Relaxed structures from a DFT study of an adatom of Ti on free-standing monolayer 1T-ZrS2

They can include metastable forms and reference structures, such as a clean host or a free molecule. Learned potentials proposed many of the starting structures, and made any amorphous part.

A slab (S72TiZr36, charge -1, net moment 1 μB), relaxed in r2SCAN+rVV10:
109
Lattice="22.0701 0 0 -11.035 19.1132 0 0 0 19" pbc="T T F"
S 1.829 1.069 7.646
S -7.355 16.976 7.647
S 11.048 16.996 7.576
S 5.509 1.056 7.659
S 9.196 1.06 7.68
S 12.885 1.063 7.699
S 16.566 1.067 7.698
S 20.223 1.077 7.677
S 3.668 4.248 7.681
S 7.356 4.248 7.679
S 14.721 4.248 7.711
S -0.004 4.251 7.7
S 11.042 4.251 7.696
S 18.39 4.25 7.712
S -1.838 7.433 7.721
S 1.833 7.433 7.71
S 5.512 7.438 7.693
S 9.203 7.441 7.697
S 12.88 7.438 7.71
S 16.557 7.435 7.72
S -3.677 10.62 7.721
S -0.001 10.618 7.715
S 3.679 10.621 7.707
S 7.363 10.628 7.701
S 11.047 10.627 7.696
S 14.716 10.616 7.712
S -5.516 13.798 7.7
S -1.842 13.799 7.711
S 1.842 13.803 7.707
S 5.526 13.809 7.709
S 9.206 13.799 7.682
S 12.884 13.79 7.676
S -3.682 16.98 7.682
S 0.002 16.982 7.694
S 3.689 16.991 7.702
S 7.357 17.002 7.684
Zr 11.029 -0.001 9.12
Zr 18.415 0.008 9.124
Zr 1.834 3.136 9.117
Zr -1.821 3.156 9.129
Zr 5.494 3.159 9.109
Zr 9.184 3.178 9.117
Zr 12.874 3.18 9.138
Zr 3.677 6.353 9.142
Zr 7.354 6.366 9.12
Zr 11.031 6.374 9.137
Zr 14.714 6.372 9.15
Zr 5.527 9.556 9.141
Zr 9.201 9.576 9.145
Zr 3.687 12.747 9.148
Zr -7.374 12.772 9.129
Zr 7.375 12.757 9.149
Zr 11.054 12.76 9.122
Zr -5.562 15.946 9.117
Zr -1.855 15.936 9.142
Zr 1.844 15.936 9.142
Zr 5.541 15.935 9.149
Zr 9.234 15.95 9.064
Zr 12.815 15.956 9.118
Zr 11.03 19.048 9.116
Zr -7.405 19.084 9.081
Zr -3.713 19.105 9.11
Zr 3.696 19.108 9.147
Zr 16.565 3.179 9.153
Zr -3.672 6.363 9.16
Zr 0.006 6.355 9.163
Zr -5.521 9.566 9.16
Zr -1.84 9.556 9.158
Zr 1.844 9.552 9.15
Zr 12.875 9.571 9.152
Zr -0.001 12.748 9.151
Zr -3.689 12.755 9.164
S 0.003 2.087 10.584
S 3.678 2.119 10.561
S 7.346 2.117 10.556
S 11.027 2.122 10.569
S 14.714 2.121 10.588
S 18.401 2.118 10.593
S -1.835 5.295 10.59
S 1.846 5.29 10.577
S 5.52 5.3 10.563
S 9.19 5.303 10.568
S 12.87 5.307 10.583
S 16.552 5.307 10.597
S -3.678 8.495 10.6
S 0.005 8.494 10.595
S 3.685 8.491 10.581
S 7.357 8.489 10.576
S 11.034 8.497 10.586
S 14.711 8.495 10.596
S -5.528 11.691 10.59
S -1.837 11.685 10.595
S 1.844 11.683 10.588
S 5.526 11.684 10.583
S 9.194 11.679 10.585
S 12.874 11.691 10.592
S -7.386 14.886 10.584
S -3.692 14.881 10.578
S 0 14.873 10.582
S 3.686 14.87 10.584
S 7.394 14.887 10.578
S 5.516 18.05 10.586
S -9.128 18.091 10.642
S -5.522 18.053 10.562
S -1.846 18.058 10.564
S 1.834 18.054 10.577
S 11.015 14.808 10.667
S 9.137 18.063 10.669
Ti 11.053 16.999 11.424

A slab (S72TiZr36, charge -1, net moment 3 μB), relaxed in r2SCAN+rVV10:
109
Lattice="22.0701 0 0 -11.035 19.1132 0 0 0 19" pbc="T T F"
S 1.845 1.065 7.606
S 5.528 1.05 7.624
S 20.22 1.069 7.628
S 0 4.244 7.646
S 3.68 4.241 7.628
S 7.364 4.239 7.641
S 1.842 7.43 7.641
S 5.521 7.432 7.632
S 9.208 7.432 7.64
S 0.003 10.618 7.643
S 3.683 10.62 7.642
S 7.364 10.622 7.628
S 11.051 10.618 7.623
S 14.723 10.61 7.64
S -5.504 13.798 7.64
S 5.521 13.808 7.647
S 9.197 13.799 7.605
S 12.904 13.796 7.603
S -7.333 16.97 7.603
S -3.665 16.988 7.641
S 7.345 16.997 7.628
S 11.047 16.984 7.629
S 9.204 1.058 7.655
S 12.882 1.062 7.671
S 16.547 1.065 7.656
S 11.046 4.242 7.656
S 14.718 4.242 7.67
S 18.385 4.244 7.654
S -1.837 7.43 7.654
S 12.882 7.429 7.653
S 16.556 7.428 7.658
S -3.672 10.618 7.656
S -1.834 13.801 7.656
S 1.844 13.806 7.655
S 0.007 16.991 7.659
S 3.679 16.998 7.655
Zr 0.001 0.038 9.011
Zr 11.059 12.743 9.033
Zr 9.164 15.91 9.01
Zr -7.344 19.093 9.034
Zr 11.029 0.002 9.105
Zr 18.347 0.027 9.056
Zr -1.843 3.201 9.09
Zr 1.853 3.184 9.082
Zr 5.51 3.174 9.082
Zr 9.193 3.187 9.093
Zr 12.872 3.188 9.116
Zr 16.549 3.203 9.124
Zr -3.676 6.379 9.099
Zr 0.007 6.372 9.084
Zr 3.687 6.37 9.08
Zr 7.361 6.369 9.072
Zr 11.033 6.375 9.092
Zr 14.71 6.377 9.104
Zr -5.512 9.56 9.098
Zr -1.834 9.558 9.096
Zr 1.843 9.556 9.086
Zr 5.524 9.551 9.08
Zr 9.203 9.57 9.082
Zr 12.88 9.565 9.088
Zr -3.679 12.743 9.101
Zr 0.002 12.739 9.097
Zr 3.681 12.737 9.084
Zr 7.365 12.731 9.082
Zr 14.709 12.745 9.064
Zr -9.184 15.923 9.073
Zr -5.521 15.931 9.064
Zr -1.838 15.923 9.1
Zr 1.834 15.924 9.1
Zr 5.503 15.924 9.091
Zr -3.682 19.107 9.09
Zr 3.662 19.11 9.125
S 0.003 2.1 10.526
S 3.681 2.118 10.514
S 7.348 2.12 10.533
S 11.027 2.124 10.548
S 18.396 2.113 10.54
S -1.832 5.306 10.539
S 1.844 5.303 10.523
S 5.519 5.31 10.518
S 9.191 5.314 10.531
S 12.871 5.319 10.548
S -3.675 8.496 10.549
S 0.006 8.491 10.533
S 3.684 8.492 10.53
S 7.358 8.495 10.518
S 11.036 8.506 10.533
S 14.712 8.502 10.539
S -5.526 11.687 10.533
S -1.838 11.681 10.539
S 1.847 11.679 10.534
S 5.527 11.681 10.523
S 9.204 11.682 10.513
S 12.869 11.692 10.522
S -7.366 14.873 10.535
S -3.688 14.871 10.533
S 3.686 14.863 10.54
S 7.38 14.876 10.526
S -1.845 18.05 10.541
S -5.53 18.052 10.523
S 5.53 18.055 10.54
S 14.714 2.125 10.568
S 16.554 5.318 10.552
S 11.017 14.806 10.574
S 0.001 14.863 10.551
S 1.833 18.048 10.553
S -9.151 18.099 10.575
S 9.166 18.07 10.58
Ti 11.056 16.978 11.397

A slab (S72TiZr36, charge -1, net moment 1 μB), relaxed in HSE06:
109
Lattice="22.0655 0 0 -11.0328 19.1093 0 0 0 19" pbc="T T F"
S 1.82 1.077 7.614
S 5.496 1.05 7.619
S 9.192 1.056 7.632
S 20.228 1.082 7.641
S 7.35 4.248 7.632
S 3.664 4.25 7.642
S 11.04 4.25 7.643
S 12.889 13.791 7.641
S -7.352 16.962 7.614
S -3.682 16.972 7.642
S 11.035 16.988 7.602
S 12.884 1.059 7.653
S 16.569 1.065 7.663
S 14.722 4.248 7.665
S -0.004 4.254 7.666
S 18.39 4.252 7.673
S -1.836 7.433 7.683
S 1.833 7.434 7.674
S 5.509 7.439 7.654
S 9.199 7.443 7.654
S 12.879 7.44 7.665
S 16.556 7.435 7.679
S -3.675 10.618 7.684
S 0 10.617 7.679
S 3.679 10.62 7.673
S 7.36 10.629 7.667
S 11.045 10.631 7.663
S 14.716 10.615 7.674
S -5.513 13.793 7.666
S -1.84 13.795 7.674
S 1.843 13.8 7.673
S 5.527 13.807 7.682
S 9.2 13.805 7.662
S 0.003 16.975 7.654
S 3.691 16.983 7.667
S 7.363 16.988 7.662
Zr -7.446 19.058 9.04
Zr 11.023 0.001 9.069
Zr 18.437 0.009 9.074
Zr 1.837 3.137 9.075
Zr 5.485 3.145 9.055
Zr -1.821 3.158 9.087
Zr 9.178 3.175 9.054
Zr 12.87 3.179 9.079
Zr 16.563 3.178 9.102
Zr -3.67 6.364 9.114
Zr 0.008 6.355 9.119
Zr 3.678 6.35 9.098
Zr 7.351 6.361 9.069
Zr 11.027 6.371 9.079
Zr 14.711 6.37 9.098
Zr -5.517 9.564 9.114
Zr -1.838 9.555 9.114
Zr 1.844 9.551 9.108
Zr 5.526 9.55 9.1
Zr 9.203 9.577 9.1
Zr 12.873 9.57 9.102
Zr -0.001 12.746 9.108
Zr 3.687 12.745 9.107
Zr 7.375 12.747 9.116
Zr -7.371 12.768 9.087
Zr -3.687 12.753 9.12
Zr 11.065 12.777 9.075
Zr -5.56 15.946 9.075
Zr -1.856 15.935 9.099
Zr 1.84 15.934 9.099
Zr 5.533 15.937 9.115
Zr 9.22 15.938 9.071
Zr 12.824 15.953 9.116
Zr -3.728 19.102 9.055
Zr 3.702 19.106 9.099
Zr 11.035 19.055 9.116
S 0.004 2.108 10.548
S 3.677 2.12 10.507
S 7.345 2.117 10.493
S 11.023 2.125 10.503
S 14.71 2.125 10.527
S 18.396 2.12 10.54
S -1.836 5.298 10.54
S 1.847 5.294 10.527
S 5.523 5.295 10.505
S 9.19 5.298 10.503
S 12.865 5.304 10.52
S 16.547 5.306 10.539
S -3.676 8.494 10.548
S 0.006 8.494 10.545
S 3.685 8.489 10.532
S 7.358 8.483 10.52
S 11.034 8.491 10.528
S 14.708 8.492 10.539
S -5.524 11.685 10.54
S -1.835 11.682 10.545
S 1.844 11.681 10.539
S 5.522 11.677 10.538
S 9.198 11.672 10.535
S 12.873 11.686 10.54
S -7.368 14.874 10.548
S -3.686 14.877 10.527
S 0 14.872 10.532
S 3.68 14.869 10.537
S 7.377 14.876 10.547
S -5.52 18.049 10.507
S -1.847 18.059 10.504
S 1.832 18.055 10.519
S 5.514 18.054 10.534
S 11.013 14.8 10.63
S -9.125 18.087 10.618
S 9.131 18.061 10.629
Ti 11.05 16.996 11.398

A slab (S72TiZr36, charge -2), relaxed in r2SCAN+rVV10:
109
Lattice="22.0701 0 0 -11.035 19.1132 0 0 0 19" pbc="T T F"
S 11.037 16.99 7.58
S 1.839 1.075 7.683
S 5.506 1.055 7.701
S 9.192 1.056 7.714
S 12.879 1.056 7.712
S 16.568 1.054 7.698
S 20.236 1.074 7.681
S 3.67 4.25 7.723
S 7.35 4.247 7.714
S 11.036 4.248 7.707
S 14.722 4.247 7.711
S 0.002 4.252 7.732
S 18.403 4.25 7.72
S -1.833 7.436 7.75
S 1.835 7.435 7.75
S 5.507 7.44 7.73
S 9.193 7.44 7.712
S 12.879 7.441 7.712
S 16.565 7.441 7.73
S 3.675 10.622 7.749
S 7.351 10.627 7.721
S 11.036 10.635 7.7
S 14.722 10.628 7.723
S -5.513 13.803 7.736
S 5.514 13.802 7.731
S 9.185 13.8 7.681
S 12.888 13.801 7.684
S -7.346 16.982 7.685
S -3.681 16.98 7.725
S 0 16.977 7.731
S 3.682 16.98 7.721
S 7.349 16.981 7.68
S -3.674 10.624 7.752
S 0.001 10.619 7.756
S -1.84 13.799 7.752
S 1.841 13.799 7.75
Zr 5.489 3.153 9.149
Zr 9.187 3.18 9.141
Zr 12.886 3.18 9.139
Zr 16.584 3.151 9.145
Zr 11.036 6.384 9.139
Zr 9.213 9.602 9.146
Zr 12.86 9.601 9.147
Zr 11.035 12.831 9.135
Zr 9.276 15.973 9.15
Zr 11.036 19.021 9.15
Zr -7.426 19.072 9.133
Zr 3.724 19.105 9.145
Zr 7.433 19.069 9.131
Zr 11.037 -0.001 9.151
Zr 1.827 3.128 9.157
Zr 20.246 3.127 9.155
Zr 0.001 6.347 9.197
Zr 3.678 6.353 9.183
Zr 7.357 6.374 9.152
Zr 14.716 6.373 9.15
Zr 18.394 6.353 9.182
Zr -1.845 9.554 9.195
Zr 1.846 9.554 9.194
Zr 5.534 9.567 9.181
Zr 16.538 9.568 9.183
Zr 0.001 12.75 9.194
Zr -3.699 12.755 9.201
Zr 3.7 12.754 9.196
Zr 7.4 12.783 9.155
Zr 14.67 12.784 9.159
Zr -5.574 15.945 9.16
Zr -1.855 15.937 9.185
Zr 1.857 15.937 9.183
Zr 5.575 15.945 9.155
Zr 12.794 15.975 9.152
Zr -3.721 19.105 9.15
S 0.001 2.088 10.617
S 3.678 2.122 10.607
S 7.352 2.121 10.593
S 11.037 2.129 10.588
S 14.721 2.121 10.59
S 18.395 2.121 10.604
S -1.842 5.291 10.615
S 1.844 5.292 10.616
S 5.526 5.302 10.601
S 9.201 5.308 10.588
S 12.872 5.308 10.587
S 16.547 5.3 10.599
S -3.685 8.49 10.623
S 0.001 8.491 10.632
S 3.687 8.491 10.623
S 7.369 8.494 10.6
S 11.036 8.502 10.591
S 14.703 8.493 10.6
S -5.534 11.686 10.619
S -1.841 11.682 10.634
S 1.844 11.682 10.632
S 5.536 11.687 10.615
S 9.197 11.684 10.606
S 12.873 11.684 10.607
S -7.387 14.884 10.62
S -3.691 14.879 10.62
S 0.002 14.875 10.624
S 3.694 14.878 10.615
S 7.388 14.884 10.616
S -5.52 18.053 10.609
S -1.841 18.063 10.602
S 1.845 18.063 10.6
S 5.522 18.051 10.604
S 11.035 14.805 10.696
S -9.139 18.084 10.696
S 9.144 18.082 10.693
Ti 11.037 16.991 11.42

A slab (S72TiZr36, charge -2, net moment 2 μB), relaxed in r2SCAN+rVV10:
109
Lattice="22.0701 0 0 -11.035 19.1132 0 0 0 19" pbc="T T F"
S 1.832 1.081 7.624
S 5.512 1.058 7.635
S 20.229 1.087 7.648
S 12.895 13.789 7.647
S -7.343 16.974 7.624
S 11.042 16.993 7.6
S 9.199 1.063 7.664
S 12.886 1.066 7.68
S 16.565 1.07 7.675
S 7.359 4.25 7.664
S -0.002 4.255 7.681
S 3.672 4.253 7.658
S 11.044 4.252 7.675
S 14.723 4.251 7.695
S 18.39 4.254 7.687
S -1.835 7.435 7.703
S 1.835 7.435 7.686
S 5.516 7.439 7.674
S 9.205 7.441 7.68
S 12.883 7.439 7.694
S 16.558 7.436 7.698
S -3.674 10.621 7.702
S 0 10.618 7.684
S 3.682 10.622 7.687
S 7.364 10.625 7.674
S 11.048 10.625 7.675
S 14.719 10.613 7.686
S -5.511 13.798 7.68
S -1.839 13.799 7.686
S 1.844 13.805 7.687
S 5.525 13.808 7.684
S 9.203 13.797 7.657
S -3.676 16.981 7.658
S 0.005 16.985 7.674
S 3.688 16.993 7.674
S 7.354 16.999 7.657
Zr 9.196 15.928 9.047
Zr 11.03 0.001 9.108
Zr 18.413 0.017 9.092
Zr 1.839 3.149 9.099
Zr -1.829 3.169 9.111
Zr 5.494 3.158 9.092
Zr 9.188 3.18 9.104
Zr 12.876 3.182 9.126
Zr 16.564 3.185 9.136
Zr -3.672 6.371 9.145
Zr 0.006 6.361 9.143
Zr 3.679 6.36 9.126
Zr 7.355 6.366 9.108
Zr 11.033 6.374 9.125
Zr 14.716 6.372 9.141
Zr -5.514 9.562 9.145
Zr -1.838 9.557 9.142
Zr 1.841 9.555 9.131
Zr 5.524 9.552 9.125
Zr 9.203 9.573 9.13
Zr 12.88 9.567 9.136
Zr 0 12.745 9.131
Zr 3.682 12.744 9.123
Zr 7.368 12.744 9.129
Zr -7.366 12.759 9.111
Zr -3.684 12.751 9.143
Zr 11.06 12.753 9.093
Zr -5.549 15.944 9.098
Zr -1.848 15.933 9.126
Zr 1.838 15.935 9.125
Zr 5.524 15.936 9.129
Zr 12.846 15.944 9.098
Zr -7.408 19.083 9.064
Zr -3.713 19.106 9.092
Zr 3.696 19.111 9.13
Zr 11.035 19.08 9.098
S 3.678 2.118 10.545
S 7.345 2.117 10.545
S -5.522 18.053 10.545
S 0.004 2.096 10.571
S 11.026 2.121 10.558
S 14.716 2.122 10.581
S 18.4 2.113 10.575
S -1.835 5.297 10.581
S 1.846 5.292 10.562
S 5.519 5.298 10.55
S 9.19 5.303 10.558
S 12.871 5.307 10.577
S 16.552 5.306 10.584
S -3.676 8.496 10.598
S 0.005 8.492 10.58
S 3.684 8.492 10.575
S 7.357 8.488 10.562
S 11.035 8.498 10.581
S 14.71 8.496 10.584
S -5.526 11.69 10.581
S -1.839 11.685 10.58
S 1.845 11.684 10.575
S 5.523 11.683 10.568
S 9.199 11.68 10.567
S 12.87 11.692 10.574
S 11.015 14.816 10.633
S -7.378 14.882 10.571
S -3.69 14.88 10.562
S 0 14.871 10.574
S 3.683 14.869 10.567
S 7.383 14.881 10.565
S -9.129 18.089 10.624
S -1.847 18.058 10.55
S 1.833 18.054 10.562
S 5.519 18.054 10.567
S 9.143 18.059 10.633
Ti 11.057 17.002 11.4

A slab (S72TiZr36, charge -2), relaxed in HSE06:
109
Lattice="22.0655 0 0 -11.0328 19.1093 0 0 0 19" pbc="T T F"
S 11.033 16.986 7.593
S 1.833 1.077 7.693
S 5.498 1.051 7.713
S 9.19 1.054 7.722
S 12.876 1.054 7.723
S 16.567 1.051 7.715
S 20.232 1.076 7.694
S 3.666 4.25 7.735
S 7.347 4.247 7.722
S 11.033 4.246 7.714
S 14.719 4.246 7.723
S 18.4 4.25 7.736
S -0.001 4.253 7.749
S 5.504 7.439 7.745
S 9.189 7.438 7.722
S 12.877 7.438 7.722
S 16.562 7.438 7.745
S 7.346 10.625 7.736
S 11.033 10.637 7.714
S 14.72 10.624 7.735
S -5.511 13.797 7.747
S 5.511 13.798 7.749
S 9.178 13.798 7.693
S 12.887 13.797 7.693
S -7.345 16.973 7.692
S -3.68 16.973 7.734
S 0.001 16.971 7.745
S 3.681 16.974 7.736
S 7.344 16.973 7.694
S -1.833 7.434 7.768
S 1.833 7.434 7.768
S -3.672 10.619 7.767
S 0 10.616 7.774
S 3.672 10.62 7.768
S -1.839 13.794 7.767
S 1.84 13.794 7.768
Zr 5.483 3.146 9.148
Zr 9.183 3.178 9.139
Zr 12.883 3.178 9.14
Zr 11.033 6.383 9.138
Zr 9.211 9.603 9.149
Zr 12.855 9.603 9.149
Zr 11.032 12.856 9.132
Zr -7.455 19.051 9.13
Zr -3.728 19.099 9.147
Zr 3.728 19.099 9.15
Zr 7.456 19.051 9.133
Zr 1.824 3.122 9.162
Zr 16.583 3.146 9.15
Zr 20.242 3.122 9.163
Zr 0 6.345 9.209
Zr 18.389 6.35 9.192
Zr 3.676 6.35 9.191
Zr 7.353 6.371 9.154
Zr 14.712 6.371 9.154
Zr -1.845 9.551 9.205
Zr 1.845 9.551 9.206
Zr 5.532 9.565 9.191
Zr 16.533 9.565 9.191
Zr 0 12.747 9.205
Zr -3.699 12.751 9.209
Zr 3.699 12.752 9.209
Zr 7.401 12.783 9.163
Zr 14.664 12.784 9.161
Zr -5.578 15.942 9.161
Zr -1.856 15.932 9.19
Zr 1.856 15.933 9.192
Zr 5.578 15.942 9.163
Zr 9.287 15.977 9.175
Zr 12.778 15.978 9.174
Zr 11.033 19.001 9.176
Zr 0 19.107 9.154
S 0.001 2.093 10.62
S 3.675 2.117 10.598
S 7.349 2.119 10.583
S 11.032 2.129 10.581
S 14.716 2.12 10.585
S 18.391 2.117 10.6
S -1.843 5.29 10.617
S 1.844 5.289 10.617
S 5.526 5.297 10.596
S 9.199 5.305 10.581
S 12.866 5.305 10.581
S 16.54 5.297 10.597
S -3.686 8.488 10.626
S 0 8.489 10.637
S 3.687 8.487 10.625
S 7.369 8.49 10.596
S 11.033 8.499 10.584
S 14.696 8.49 10.596
S -5.534 11.683 10.616
S -1.842 11.679 10.636
S 1.842 11.679 10.637
S 5.535 11.682 10.617
S 9.198 11.682 10.599
S 12.869 11.683 10.599
S -7.381 14.877 10.619
S -3.691 14.876 10.616
S 0 14.873 10.625
S 3.691 14.876 10.617
S 7.382 14.877 10.62
S -5.522 18.048 10.597
S 5.523 18.048 10.6
S -1.844 18.061 10.595
S 1.843 18.061 10.597
S 11.034 14.801 10.696
S -9.139 18.078 10.695
S 9.141 18.078 10.697
Ti 11.034 16.986 11.407

A slab (S72TiZr36, charge +2, net moment 2 μB), relaxed in HSE06:
109
Lattice="22.0655 0 0 -11.0328 19.1093 0 0 0 19" pbc="T T F"
S 20.23 1.048 7.452
S 1.871 1.091 7.509
S 16.513 1.1 7.509
S 0.054 4.249 7.494
S 18.33 4.249 7.5
S -1.841 7.426 7.528
S -3.691 10.612 7.539
S 0.009 10.612 7.535
S -5.527 13.799 7.545
S -1.841 13.805 7.537
S 1.847 13.799 7.538
S -7.356 16.99 7.539
S 3.677 16.992 7.535
S 7.372 16.952 7.49
S 11.02 16.956 7.495
S 5.531 1.091 7.586
S 9.193 1.09 7.599
S 12.856 1.094 7.588
S 3.725 4.265 7.582
S 7.362 4.26 7.643
S 11.027 4.261 7.648
S 14.663 4.268 7.592
S 1.872 7.424 7.566
S 5.537 7.423 7.63
S 12.853 7.424 7.64
S 16.513 7.424 7.575
S 3.702 10.603 7.573
S 7.37 10.602 7.624
S 11.022 10.602 7.629
S 14.685 10.603 7.583
S 5.535 13.779 7.562
S 9.196 13.751 7.565
S 12.853 13.779 7.569
S -3.678 17 7.553
S -0.002 17.002 7.551
S 9.196 7.427 7.664
Zr -1.839 3.254 8.745
Zr -10.975 19.08 8.801
Zr 7.292 19.078 8.78
Zr 1.944 3.238 8.937
Zr 16.442 3.242 8.949
Zr 9.196 15.814 8.911
Zr -3.685 6.407 8.967
Zr 0.008 6.407 8.963
Zr -5.517 9.568 8.985
Zr -1.839 9.57 8.952
Zr 1.839 9.568 8.977
Zr 5.521 9.553 9.044
Zr -7.343 12.735 8.989
Zr -3.674 12.743 8.968
Zr -0.005 12.742 8.964
Zr 3.665 12.734 8.979
Zr 7.334 12.707 9.049
Zr -9.171 15.9 8.962
Zr -5.506 15.918 8.97
Zr -1.84 15.919 8.975
Zr 1.826 15.917 8.963
Zr 5.492 15.898 8.959
Zr -7.322 19.098 8.973
Zr -3.667 19.101 9.003
Zr -0.012 19.101 9.002
Zr 3.641 19.096 8.975
Zr 5.559 3.183 9.073
Zr 9.193 3.189 9.07
Zr 12.828 3.183 9.08
Zr 3.696 6.406 9.058
Zr 7.362 6.375 9.1
Zr 11.024 6.375 9.106
Zr 14.69 6.407 9.07
Zr 9.193 9.547 9.091
Zr 12.867 9.553 9.055
Zr 11.054 12.707 9.054
S -1.837 5.246 10.334
S 5.569 18.072 10.349
S -0.033 2.12 10.372
S 3.641 2.114 10.428
S 14.745 2.111 10.433
S 18.426 2.111 10.372
S 1.813 5.287 10.414
S 16.578 5.286 10.424
S -3.663 8.485 10.405
S -0.011 8.484 10.4
S -5.507 11.684 10.417
S -1.838 11.672 10.396
S 1.83 11.683 10.41
S -7.363 14.877 10.41
S -3.68 14.861 10.405
S 0.004 14.86 10.402
S 3.684 14.875 10.403
S 7.368 14.898 10.404
S 11.017 14.9 10.409
S -5.533 18.04 10.42
S -1.839 18.032 10.431
S 1.854 18.037 10.418
S -9.244 18.072 10.358
S 9.188 18.07 10.376
S 7.352 2.096 10.487
S 11.033 2.095 10.489
S 5.498 5.304 10.5
S 9.191 5.297 10.525
S 12.887 5.303 10.508
S 3.653 8.509 10.463
S 7.339 8.506 10.512
S 11.044 8.507 10.517
S 14.735 8.51 10.474
S 5.495 11.694 10.46
S 9.192 11.7 10.487
S 12.891 11.696 10.469
Ti 20.232 1.051 11.548

A slab (S72TiZr36, charge +1, net moment 3 μB), relaxed in HSE06:
109
Lattice="22.0655 0 0 -11.0328 19.1093 0 0 0 19" pbc="T T F"
S 1.837 1.059 7.595
S 5.515 1.071 7.615
S 9.191 1.067 7.61
S 12.869 1.07 7.609
S 16.547 1.057 7.588
S 20.226 1.061 7.626
S -0.003 4.247 7.594
S 7.35 4.25 7.627
S 11.032 4.25 7.623
S 18.391 4.247 7.59
S 3.689 4.253 7.607
S 14.695 4.252 7.598
S -1.839 7.423 7.606
S 1.846 7.426 7.614
S 5.517 7.426 7.627
S 9.191 7.43 7.633
S 12.866 7.426 7.622
S 16.54 7.426 7.609
S -3.68 10.613 7.6
S 0 10.612 7.602
S 3.68 10.611 7.61
S 7.357 10.615 7.624
S 11.025 10.615 7.623
S 14.704 10.613 7.608
S -5.521 13.801 7.601
S -1.84 13.8 7.599
S 1.84 13.8 7.6
S 5.522 13.795 7.61
S 9.191 13.786 7.6
S 12.862 13.796 7.61
S -7.363 16.99 7.607
S -3.681 16.989 7.602
S -0.001 16.988 7.6
S 3.681 16.988 7.603
S 7.35 16.986 7.589
S 11.035 16.988 7.591
Zr 3.694 -0.001 9.037
Zr 14.695 0 9.03
Zr -1.84 3.22 9.001
Zr 1.888 3.213 8.984
Zr 9.192 3.186 9.047
Zr 16.497 3.21 8.973
Zr 0.007 6.384 9.036
Zr 18.377 6.382 9.033
Zr -5.517 9.561 9.033
Zr -1.841 9.557 9.03
Zr 1.836 9.563 9.037
Zr 5.516 9.553 9.048
Zr 12.867 9.552 9.045
Zr -7.35 12.737 9.034
Zr -3.677 12.74 9.031
Zr -0.005 12.74 9.032
Zr 3.67 12.739 9.034
Zr -5.515 15.922 9.03
Zr -1.841 15.92 9.032
Zr 1.834 15.922 9.029
Zr 5.508 15.912 9.031
Zr 9.189 15.867 8.975
Zr 12.876 15.909 9.034
Zr -11.003 19.091 9.002
Zr -3.672 19.103 9.037
Zr -0.005 19.103 9.033
Zr 7.328 19.094 9.004
Zr 5.535 3.18 9.069
Zr 12.849 3.18 9.063
Zr 3.682 6.389 9.069
Zr 7.356 6.371 9.069
Zr 11.027 6.371 9.065
Zr 14.702 6.387 9.062
Zr 9.192 9.55 9.066
Zr 7.34 12.723 9.065
Zr 11.044 12.724 9.063
S 3.663 2.127 10.468
S 7.357 2.114 10.486
S 11.029 2.114 10.483
S 14.723 2.127 10.461
S 0.046 2.15 10.523
S 18.334 2.153 10.52
S -1.842 5.291 10.472
S 1.834 5.294 10.468
S 5.511 5.305 10.494
S 9.193 5.301 10.493
S 12.874 5.304 10.488
S 16.548 5.293 10.461
S -3.678 8.488 10.467
S -0.005 8.489 10.469
S 3.67 8.5 10.486
S 7.348 8.496 10.494
S 11.037 8.495 10.492
S 14.714 8.498 10.481
S -5.516 11.678 10.468
S -1.841 11.676 10.464
S 1.835 11.679 10.469
S 5.506 11.68 10.484
S 9.192 11.682 10.49
S 12.878 11.679 10.482
S -7.359 14.865 10.468
S -3.68 14.862 10.464
S 0 14.863 10.464
S 3.678 14.866 10.467
S 7.364 14.872 10.462
S 11.019 14.87 10.462
S -5.522 18.046 10.47
S -1.84 18.044 10.469
S 1.841 18.047 10.466
S 9.193 17.987 10.521
S -9.21 18.054 10.474
S 5.527 18.054 10.47
Ti 20.22 1.058 11.412
